Relaxed structures from a DFT study of Pb on Sn's site in Zn2SnO4 (P4122)

They can include metastable forms and reference structures, such as a clean host or a free molecule. Learned potentials proposed many of the starting structures, and made any amorphous part.

A periodic cell (O64PbSn15Zn32), relaxed in r2SCAN:
112
Lattice="6.133 6.133 -8.6148 6.133 -6.133 -8.6148 -6.133 6.133 -8.6148" pbc="T T T"
Zn 4.761 6.135 -23.698
O 6.073 4.567 -23.634
O 4.557 3.211 -21.629
O 4.565 6.078 -21.594
O 7.706 3.206 -21.454
Zn 6.13 4.762 -21.539
O 2.924 4.552 -19.473
O 2.897 1.573 -19.394
Sn 7.56 3.069 -19.384
O 6.188 4.571 -19.443
O 6.185 1.568 -19.329
O 9.049 1.578 -19.303
O 2.931 7.712 -19.3
Zn 4.572 4.58 -18.312
O 7.705 0.06 -17.284
O 7.714 2.932 -17.315
O 1.514 2.96 -17.336
O 1.568 6.191 -17.287
O 1.577 9.05 -17.319
O 10.69 0.061 -17.182
Pb 3.067 1.383 -17.233
Zn 6.15 1.387 -17.217
Sn 9.197 1.44 -17.233
O 4.563 6.19 -17.178
Sn 3.067 7.565 -17.23
O 4.651 -0.007 -17.145
O 4.617 2.959 -17.129
Zn 1.559 4.582 -16.152
Zn 1.553 10.678 -16.148
O 9.348 1.578 -15.164
O 3.202 7.712 -15.163
O -0.053 1.569 -15.138
O 3.235 1.572 -15.073
O 6.09 1.572 -15.119
Sn -1.428 3.07 -15.077
Sn 4.714 3.072 -15.06
Zn -1.379 6.133 -15.082
Zn 4.753 6.137 -15.078
O -0.062 7.701 -15.133
Sn -1.437 9.204 -15.08
O 3.201 -1.573 -14.996
O 6.078 -1.571 -15.012
O 9.339 -1.572 -14.999
Zn 4.78 0.006 -15.043
O -0.057 4.572 -15.021
O 3.207 4.553 -14.995
O 6.079 4.578 -15.014
Zn 1.546 1.563 -13.983
Zn 7.71 1.561 -13.998
Zn 1.557 7.693 -14.003
O 4.547 -2.927 -13.012
O 4.566 -0.062 -12.959
O -1.576 3.205 -13.008
O 4.566 3.217 -12.995
O -1.565 6.072 -12.985
O 4.559 6.078 -12.981
O 7.701 -2.913 -12.855
Sn 3.064 -1.435 -12.924
Zn 6.133 -1.369 -12.923
Sn 9.201 -1.432 -12.931
O 1.565 -0.06 -12.866
O 7.706 -0.054 -12.869
Sn 3.066 4.697 -12.925
Zn 0.002 4.761 -12.924
Zn 6.132 4.763 -12.924
O 1.568 6.077 -12.871
O 1.575 3.211 -12.837
O 7.718 3.205 -12.838
Zn -1.546 7.695 -11.87
Zn 4.553 7.694 -11.854
Zn -1.556 1.559 -11.845
Zn 4.577 1.564 -11.842
O 2.923 -1.578 -10.855
O -3.202 4.558 -10.856
O 2.926 4.56 -10.854
Sn 7.549 -3.065 -10.79
O 6.185 -1.556 -10.834
Zn 1.378 -0.001 -10.769
Zn 7.512 0.003 -10.772
Sn 1.437 3.068 -10.772
Sn 7.567 3.069 -10.771
O 0.06 4.566 -10.83
O 6.186 4.561 -10.837
Zn 1.371 6.134 -10.767
O 6.174 -4.563 -10.733
O 0.062 1.567 -10.714
O 2.927 1.578 -10.685
O 6.196 1.567 -10.715
Zn 4.571 -1.557 -9.699
Zn -1.554 4.544 -9.704
Zn 4.575 4.577 -9.697
O 1.568 0.06 -8.669
O 1.576 2.929 -8.701
O -4.652 6.128 -8.706
Zn 6.112 -4.745 -8.634
O 4.564 0.059 -8.566
Zn 0 1.371 -8.614
Sn 3.067 1.437 -8.617
Zn 6.132 1.372 -8.618
O 4.551 -3.201 -8.533
O -1.576 2.917 -8.532
O 4.556 2.929 -8.534
Zn 1.559 -1.555 -7.535
Zn 1.555 4.578 -7.537
O -0.063 1.569 -6.518
O 3.205 1.579 -6.549
Sn -1.437 3.07 -6.464
O 3.209 -1.578 -6.382
Zn 1.556 1.565 -5.391
Sn 3.068 -1.435 -4.313
O 1.567 -0.063 -4.277
Zn 1.352 0.005 -2.193

A periodic cell (O64PbSn15Zn32, charge +2), relaxed in r2SCAN:
112
Lattice="6.133 6.133 -8.6148 6.133 -6.133 -8.6148 -6.133 6.133 -8.6148" pbc="T T T"
Zn 4.783 6.136 -23.722
O 4.558 3.212 -21.636
O 4.583 6.078 -21.626
Zn 6.143 4.756 -21.546
O 7.704 3.186 -21.43
Zn 4.572 7.676 -20.471
O 2.925 4.54 -19.484
O 6.201 4.575 -19.459
Sn 7.554 3.063 -19.375
O 2.897 1.612 -19.335
O 9.046 1.569 -19.293
O 2.931 7.693 -19.308
O 6.132 1.569 -19.229
Zn 4.598 4.673 -18.368
O 1.409 3.046 -17.366
O 7.65 0.091 -17.255
O 7.74 2.958 -17.303
O 1.561 6.186 -17.303
O 1.577 9.017 -17.331
O 10.744 0.092 -17.208
Sn 9.197 1.427 -17.232
Zn 6.253 1.562 -17.153
Pb 3.064 1.773 -17.232
O 4.568 6.185 -17.159
Sn 3.065 7.546 -17.231
O 4.72 3.046 -17.097
Zn 1.532 4.674 -16.094
Zn 1.591 10.485 -16.023
O 6.024 1.518 -15.157
O -0.002 1.57 -15.235
O 9.351 1.568 -15.171
O 3.199 7.692 -15.154
O 6 -1.511 -15.087
O 3.233 1.613 -15.126
Sn -1.425 3.064 -15.086
Zn 4.757 6.139 -15.064
Zn -1.378 6.153 -15.076
O -0.048 7.711 -15.13
Sn -1.437 9.197 -15.091
O 9.347 -1.564 -15.018
Zn 4.636 0 -15.026
Sn 4.755 3.108 -14.975
O 3.204 4.538 -14.975
O -0.071 4.576 -15.003
O 6.109 4.596 -14.976
O -0.05 10.701 -15.041
O 3.202 -1.631 -14.912
Zn 1.529 1.556 -13.955
Zn 7.701 1.551 -14.01
Zn 1.559 7.678 -13.989
O 4.587 -2.938 -12.976
Zn 6.124 -1.324 -12.979
O 4.541 -0.045 -12.965
O -1.574 3.184 -13.031
O -1.581 6.061 -12.975
O 4.56 6.076 -12.959
O 7.696 -2.9 -12.904
Sn 3.078 -1.46 -12.87
Sn 9.212 -1.42 -12.949
O 1.577 -0.071 -12.871
O 7.703 -0.056 -12.889
O 4.565 3.233 -12.945
O 7.676 3.194 -12.87
Sn 3.05 4.715 -12.895
Zn -0.014 4.756 -12.915
Zn 6.137 4.807 -12.869
O 1.571 3.212 -12.827
O 1.546 6.079 -12.837
Zn -1.532 7.691 -11.892
Zn 4.563 1.558 -11.819
Zn 4.563 7.683 -11.838
Sn 7.509 -3.024 -10.874
O 6.153 -1.538 -10.872
O -3.205 4.504 -10.934
O 2.913 -1.581 -10.826
Zn 1.374 0.019 -10.771
Zn 7.505 0.007 -10.783
Sn 7.566 3.047 -10.794
Sn 1.436 3.065 -10.755
O 0.047 4.567 -10.806
O 2.916 4.569 -10.829
O 6.263 4.623 -10.759
O 6.24 -4.615 -10.692
O 0.047 1.578 -10.716
O 2.92 1.578 -10.684
O 6.188 1.566 -10.722
Zn 1.348 6.136 -10.742
Zn -1.594 4.353 -9.822
Zn 4.564 -1.513 -9.693
Zn 4.588 4.571 -9.7
Zn 6.008 -4.57 -8.696
O 1.563 0.076 -8.674
O 1.571 2.937 -8.691
O 4.567 0.078 -8.558
Zn 0 1.381 -8.611
Sn 3.063 1.449 -8.617
Zn 6.129 1.383 -8.62
O -3.847 5.818 -8.639
O -2.279 5.82 -8.585
O 4.523 -3.175 -8.544
O -1.579 2.883 -8.516
O 4.558 2.937 -8.54
Zn 1.566 -1.515 -7.538
Zn 1.541 4.571 -7.533
O -0.058 1.565 -6.51
O 3.209 1.579 -6.55
O 3.217 -1.581 -6.407
Sn -1.436 3.045 -6.437
Zn 1.568 1.556 -5.412
Sn 3.052 -1.462 -4.363
O 1.589 -0.047 -4.268
Zn 1.496 0 -2.208

A periodic cell (O64PbSn15Zn32, charge -2), relaxed in r2SCAN:
112
Lattice="6.133 6.133 -8.6148 6.133 -6.133 -8.6148 -6.133 6.133 -8.6148" pbc="T T T"
Zn 4.77 6.138 -23.7
O 6.049 4.551 -23.598
O 4.547 3.216 -21.624
O 4.561 6.082 -21.59
O 7.702 3.201 -21.454
Zn 6.125 4.764 -21.532
O 2.936 4.558 -19.459
O 6.195 4.581 -19.453
O 6.173 1.568 -19.355
Sn 7.547 3.067 -19.384
O 9.036 1.583 -19.302
O 2.94 7.704 -19.294
Zn 4.588 4.546 -18.285
O 7.724 0.074 -17.29
O 7.734 2.947 -17.319
O 1.345 3.025 -17.349
O 1.559 6.186 -17.279
O 1.571 9.012 -17.31
O 10.673 0.073 -17.16
Pb 3.064 1.198 -17.224
Zn 0.016 1.395 -17.235
Zn 6.116 1.398 -17.214
Sn 9.199 1.452 -17.225
O 4.573 6.186 -17.173
Sn 3.065 7.539 -17.227
O 4.784 3.024 -17.1
Zn 1.547 4.547 -16.165
Zn 7.677 4.566 -16.136
Zn 1.505 10.652 -16.147
O 3.192 7.704 -15.159
O -0.04 1.567 -15.096
O 6.134 1.581 -15.083
O 9.362 1.583 -15.148
Sn -1.414 3.067 -15.068
Sn 4.717 3.059 -15.073
Zn -1.393 6.126 -15.072
Zn 4.75 6.119 -15.076
O -0.077 7.7 -15.125
Sn -1.459 9.199 -15.068
O 6.098 -1.611 -14.956
O 9.321 -1.573 -14.992
Zn 4.815 0.016 -15.034
O -0.062 4.581 -14.999
O 3.198 4.559 -14.99
O 6.089 4.586 -14.982
O 3.33 1.561 -14.873
Zn 1.6 1.568 -13.984
Zn 7.731 1.567 -13.979
Zn 1.549 7.691 -13.999
O 4.513 -2.943 -13.016
O -1.569 3.201 -12.998
O 4.587 3.251 -12.978
O -1.56 6.07 -12.984
O 4.549 6.094 -12.986
O 7.679 -2.885 -12.858
Sn 3.059 -1.434 -12.928
Zn 6.144 -1.383 -12.912
Sn 9.194 -1.43 -12.914
O 1.56 -0.064 -12.853
O 4.583 -0.092 -12.931
O 7.718 -0.041 -12.85
Sn -3.058 4.7 -12.909
Sn 3.071 4.706 -12.92
Zn 0.009 4.765 -12.922
Zn 6.123 4.753 -12.927
O 1.571 6.084 -12.86
O 1.585 3.218 -12.828
O 7.752 3.192 -12.82
Zn 4.596 1.574 -11.881
Zn -1.6 7.7 -11.851
Zn 4.534 7.7 -11.855
Zn -1.551 1.558 -11.839
O -3.329 7.692 -10.959
O 2.925 -1.584 -10.852
O 6.178 -1.548 -10.856
O 6.168 4.523 -10.881
O 0.082 4.55 -10.854
O 6.131 -4.552 -10.753
Sn 7.55 -3.074 -10.762
Zn 1.393 -0.007 -10.766
Zn 7.516 -0.013 -10.762
Sn 1.459 3.066 -10.769
Sn 7.576 3.068 -10.759
O -3.173 4.535 -10.839
O 2.944 4.561 -10.843
O 0.076 1.567 -10.714
O 2.946 1.577 -10.684
O 6.2 1.562 -10.716
Zn 1.36 6.137 -10.748
Zn 4.591 -1.567 -9.701
Zn -1.507 4.521 -9.691
Zn 4.613 4.607 -9.68
O -4.901 5.947 -8.773
O 1.571 0.058 -8.664
O 1.579 2.933 -8.697
O 4.561 0.058 -8.559
Zn 0 1.367 -8.61
Sn 3.066 1.438 -8.613
Zn 6.132 1.367 -8.616
O 4.531 -3.186 -8.518
O -1.572 2.879 -8.528
O 4.553 2.933 -8.525
O -1.233 5.948 -8.45
Zn 1.52 4.606 -7.543
O -0.067 1.562 -6.507
O 3.187 1.577 -6.541
Sn -1.444 3.068 -6.463
O 3.209 -1.584 -6.37
O -2.96 4.535 -6.383
Zn 1.537 1.573 -5.342
O 1.552 -0.091 -4.29
Zn 1.318 0.017 -2.188

A periodic cell (O64PbSn15Zn32, charge -2, atomic moments summing to 1.6 μB), relaxed in r2SCAN:
112
Lattice="6.133 6.133 -8.6148 6.133 -6.133 -8.6148 -6.133 6.133 -8.6148" pbc="T T T"
Zn 4.767 6.133 -23.694
O 6.063 4.556 -23.612
O 4.556 3.212 -21.621
O 4.564 6.08 -21.591
Sn 3.066 4.699 -21.532
Zn 6.127 4.759 -21.534
O 7.703 3.201 -21.45
O 2.931 4.556 -19.462
Sn 7.553 3.063 -19.38
O 6.193 4.574 -19.45
O 6.177 1.563 -19.336
O 9.044 1.574 -19.298
O 2.933 7.703 -19.296
Zn 4.584 4.566 -18.299
O 7.718 0.06 -17.283
O 7.726 2.933 -17.313
O 1.412 3.004 -17.342
O 1.56 6.184 -17.282
O 1.571 9.023 -17.311
O 10.682 0.06 -17.168
Pb 3.067 1.284 -17.227
Zn 6.139 1.389 -17.211
Sn 9.201 1.442 -17.225
O 4.572 6.184 -17.169
Sn 3.066 7.546 -17.225
O 4.722 3.004 -17.11
Zn 1.55 4.565 -16.153
Zn 7.688 4.568 -16.139
Zn 1.532 10.649 -16.142
O 9.355 1.574 -15.153
O 3.201 7.702 -15.156
O -0.043 1.564 -15.114
O 6.116 1.572 -15.097
Sn -1.421 3.063 -15.072
Sn 4.718 3.065 -15.065
Zn -1.383 6.128 -15.073
Zn 4.757 6.127 -15.073
O -0.066 7.696 -15.127
Sn -1.446 9.197 -15.069
O 3.187 -1.587 -14.993
O 6.093 -1.589 -14.984
O 9.334 -1.572 -14.991
Zn 4.794 0.009 -15.032
O -0.06 4.574 -15.004
O 3.202 4.554 -14.988
O 6.088 4.58 -14.993
O 3.292 1.566 -14.944
Zn 1.577 1.561 -13.975
Zn 7.724 1.563 -13.983
Zn 1.556 7.69 -14
O 4.535 -2.935 -13.008
O -1.571 3.202 -13.003
O 4.576 3.232 -12.981
O -1.561 6.069 -12.983
O 4.556 6.082 -12.98
O 7.688 -2.9 -12.855
Sn 3.063 -1.437 -12.922
Zn 6.138 -1.381 -12.917
O 1.562 -0.066 -12.853
O 4.577 -0.077 -12.939
O 7.71 -0.05 -12.856
Sn -3.063 4.698 -12.915
Sn 3.066 4.7 -12.919
Zn 6.128 4.749 -12.923
Zn 0.006 4.76 -12.92
O 1.568 6.08 -12.861
O 1.576 3.213 -12.83
O 7.731 3.199 -12.828
Zn -1.577 7.695 -11.859
Zn 4.542 7.695 -11.854
Zn -1.558 1.559 -11.84
Zn 4.585 1.568 -11.85
O 6.173 4.543 -10.854
O -3.294 7.7 -10.895
Sn 7.547 -3.067 -10.773
O 2.922 -1.584 -10.849
O 6.177 -1.552 -10.846
Zn 1.382 -0.005 -10.763
Zn 7.509 -0.006 -10.764
Sn 1.445 3.063 -10.766
Sn 7.572 3.068 -10.761
O -3.187 4.547 -10.844
O 0.069 4.556 -10.841
O 2.931 4.56 -10.845
Zn 1.365 6.133 -10.757
O 6.149 -4.56 -10.739
O 0.065 1.563 -10.712
O 2.935 1.573 -10.682
O 6.196 1.564 -10.709
Zn 4.578 -1.564 -9.699
Zn -1.53 4.515 -9.693
Zn 4.584 4.582 -9.687
O 1.568 0.052 -8.665
O 1.576 2.927 -8.696
O -4.793 6.016 -8.739
Zn 6.13 -4.744 -8.622
O 4.563 0.052 -8.556
Zn 0.001 1.368 -8.612
Sn 3.065 1.432 -8.61
Zn 6.13 1.367 -8.614
O 4.541 -3.198 -8.525
O -1.571 2.889 -8.525
O 4.556 2.927 -8.526
O -1.339 6.016 -8.482
Zn 1.55 4.581 -7.535
O -0.063 1.563 -6.514
O 3.197 1.573 -6.538
Sn -1.439 3.068 -6.459
O 3.209 -1.584 -6.373
Zn 1.546 1.57 -5.37
O 1.555 -0.077 -4.282
Zn 1.335 0.009 -2.19

A periodic cell (O64PbSn15Zn32, charge -1, atomic moments summing to 0.9 μB), relaxed in r2SCAN:
112
Lattice="6.133 6.133 -8.6148 6.133 -6.133 -8.6148 -6.133 6.133 -8.6148" pbc="T T T"
Zn 4.767 6.137 -23.703
O 6.067 4.56 -23.626
O 4.556 3.217 -21.634
O 4.566 6.084 -21.598
O 7.707 3.206 -21.456
Zn 6.128 4.766 -21.538
O 2.928 4.564 -19.479
O 6.193 4.579 -19.451
Sn 7.551 3.069 -19.385
O 6.182 1.568 -19.34
O 9.042 1.582 -19.306
O 2.935 7.712 -19.301
Zn 4.575 4.571 -18.306
O 7.71 0.065 -17.288
O 7.727 2.939 -17.319
O 1.429 3.006 -17.349
O 1.564 6.195 -17.287
O 1.577 9.032 -17.321
O 10.685 0.065 -17.179
Pb 3.066 1.325 -17.232
Zn 6.142 1.395 -17.213
Sn 9.197 1.439 -17.235
O 4.569 6.194 -17.177
Sn 3.067 7.552 -17.232
O 4.704 3.006 -17.116
Zn 1.556 4.573 -16.158
Zn 1.541 10.666 -16.156
Zn 7.684 4.572 -16.144
O 9.356 1.583 -15.163
O 3.198 7.713 -15.163
O -0.052 1.569 -15.128
O 6.117 1.575 -15.1
Sn -1.419 3.072 -15.077
Sn 4.718 3.067 -15.072
Zn -1.386 6.133 -15.082
Zn 4.751 6.134 -15.078
O -0.068 7.703 -15.136
Sn -1.442 9.206 -15.078
O 3.192 -1.585 -14.996
O 6.086 -1.584 -14.995
O 9.335 -1.571 -15.002
Zn 4.792 0.013 -15.034
O 3.277 1.573 -14.975
O -0.061 4.58 -15.014
O 3.204 4.563 -14.989
O 6.084 4.586 -14.997
Zn 1.563 1.566 -13.988
Zn 7.729 1.568 -13.989
Zn 1.553 7.694 -14.004
O 4.534 -2.926 -13.018
O -1.575 3.204 -13.007
O 4.572 3.235 -12.988
O -1.562 6.071 -12.992
O 4.552 6.086 -12.984
O 7.693 -2.896 -12.861
Sn 3.061 -1.429 -12.927
Zn 6.137 -1.367 -12.921
Sn 9.202 -1.427 -12.929
O 1.561 -0.06 -12.859
O 4.571 -0.071 -12.946
O 7.712 -0.047 -12.865
Sn -3.062 4.701 -12.925
Sn 3.064 4.705 -12.924
Zn 0.003 4.765 -12.924
Zn 6.127 4.766 -12.924
O 1.567 6.083 -12.868
O 1.576 3.215 -12.832
O 7.729 3.205 -12.833
Zn 4.584 1.574 -11.856
Zn -1.564 7.7 -11.869
Zn 4.536 7.703 -11.863
Zn -1.553 1.56 -11.844
O 2.923 -1.581 -10.854
O 6.179 -1.548 -10.851
O -3.194 4.546 -10.854
O 6.18 4.548 -10.853
O 2.929 4.561 -10.851
O -3.276 7.707 -10.876
O 6.149 -4.559 -10.753
Sn 7.547 -3.067 -10.777
Zn 1.385 -0.001 -10.768
Zn 7.514 0 -10.771
Sn 1.44 3.071 -10.772
Sn 7.568 3.068 -10.771
O 0.064 4.559 -10.839
Zn 1.364 6.137 -10.763
O 0.068 1.568 -10.712
O 2.934 1.583 -10.685
O 6.196 1.567 -10.716
Zn 4.578 -1.562 -9.704
Zn -1.544 4.532 -9.695
Zn 4.581 4.587 -9.696
O 1.571 0.059 -8.668
O 1.58 2.93 -8.701
O -4.756 6.051 -8.739
Zn 6.121 -4.736 -8.64
O 4.562 0.058 -8.566
Zn 0.001 1.366 -8.611
Sn 3.067 1.435 -8.616
Zn 6.132 1.366 -8.619
O 4.536 -3.195 -8.53
O -1.577 2.899 -8.529
O 4.554 2.93 -8.534
O -1.379 6.049 -8.496
Zn 1.55 4.588 -7.539
O -0.063 1.568 -6.516
O 3.199 1.583 -6.549
Sn -1.436 3.071 -6.465
O 3.208 -1.581 -6.382
Zn 1.55 1.573 -5.378
O 1.562 -0.072 -4.288
Zn 1.343 0.011 -2.2

A periodic cell (O64PbSn15Zn32, charge +1, atomic moments summing to 0.9 μB), relaxed in r2SCAN:
112
Lattice="6.133 6.133 -8.6148 6.133 -6.133 -8.6148 -6.133 6.133 -8.6148" pbc="T T T"
Zn 4.791 6.142 -23.722
O 4.563 3.219 -21.646
O 4.588 6.08 -21.629
Zn 6.146 4.752 -21.546
O 7.703 3.181 -21.426
Zn 4.575 7.676 -20.474
O 2.854 1.606 -19.479
O 2.928 4.547 -19.495
O 6.198 4.58 -19.461
Sn 7.547 3.067 -19.374
O 9.038 1.569 -19.291
O 2.936 7.689 -19.31
O 6.13 1.572 -19.242
Zn 4.595 4.65 -18.35
O 1.301 3.126 -17.405
O 7.642 0.102 -17.256
O 7.749 2.959 -17.305
O 1.56 6.187 -17.304
O 1.573 8.998 -17.33
O 10.753 0.101 -17.207
Sn 9.197 1.428 -17.231
Zn 6.227 1.582 -17.15
Pb 3.059 1.804 -17.229
O 4.57 6.186 -17.158
Sn 3.065 7.537 -17.23
O 4.823 3.12 -17.057
Zn 1.535 4.653 -16.11
Zn 1.592 10.483 -16.027
O -0.001 1.572 -15.221
O 9.359 1.569 -15.171
O 3.195 7.688 -15.152
O 5.989 -1.507 -15.095
O 6.044 1.515 -15.141
Sn -1.417 3.068 -15.088
Zn 4.755 6.132 -15.064
Zn -1.374 6.151 -15.077
O -0.052 7.715 -15.131
Sn -1.441 9.204 -15.093
O 9.343 -1.558 -15.026
Zn 4.612 0.009 -15.035
O 3.275 1.606 -14.981
Sn 4.756 3.1 -14.968
O 3.202 4.546 -14.966
O -0.068 4.581 -15
O -0.051 10.7 -15.043
O 3.19 -1.651 -14.89
O 6.114 4.601 -14.949
Zn 1.55 1.554 -13.95
Zn 7.704 1.554 -14.014
Zn 1.556 7.678 -13.987
O 4.583 -2.944 -12.977
Sn 9.215 -1.418 -12.953
Zn 6.132 -1.316 -12.992
O -1.573 3.18 -13.036
O -1.576 6.055 -12.99
O 4.549 6.084 -12.956
O 7.683 -2.879 -12.924
Sn 3.079 -1.463 -12.856
O 1.574 -0.078 -12.857
O 4.547 -0.059 -12.948
O 7.715 -0.048 -12.891
O 7.68 3.189 -12.869
O 4.58 3.253 -12.923
Sn 3.05 4.715 -12.895
Zn -0.015 4.752 -12.915
Zn 6.13 4.815 -12.857
O 1.567 3.219 -12.816
O 1.543 6.08 -12.834
Zn -1.555 7.686 -11.896
Zn 4.565 1.558 -11.83
Zn 4.56 7.686 -11.833
O -3.193 4.483 -10.957
Sn 7.507 -3.033 -10.878
O 6.149 -1.532 -10.9
O 2.914 -1.584 -10.815
Zn 1.371 0.017 -10.769
Zn 7.507 -0.001 -10.784
Sn 7.57 3.045 -10.792
Sn 1.438 3.071 -10.754
O 0.048 4.567 -10.804
O 2.919 4.576 -10.822
O 6.274 4.626 -10.752
O 6.22 -4.618 -10.707
O 0.051 1.581 -10.715
O 2.921 1.581 -10.681
O 6.19 1.566 -10.726
Zn 1.339 6.143 -10.741
Zn -1.595 4.351 -9.819
Zn 4.58 -1.519 -9.696
Zn 4.597 4.579 -9.697
Zn 6.033 -4.55 -8.698
O 1.561 0.079 -8.672
O 1.573 2.937 -8.691
O -3.833 5.719 -8.668
O 4.569 0.079 -8.56
Zn -0.004 1.38 -8.608
Sn 3.065 1.447 -8.616
Zn 6.134 1.381 -8.624
O -2.296 5.722 -8.562
O 4.512 -3.173 -8.543
O -1.575 2.864 -8.517
O 4.557 2.938 -8.541
Zn 1.551 -1.519 -7.536
Zn 1.531 4.58 -7.536
O 3.21 1.581 -6.551
O -0.059 1.566 -6.506
O 3.216 -1.584 -6.417
Sn -1.44 3.044 -6.44
Zn 1.566 1.559 -5.401
Sn 3.052 -1.463 -4.377
O 1.583 -0.059 -4.285
Zn 1.516 0.009 -2.199
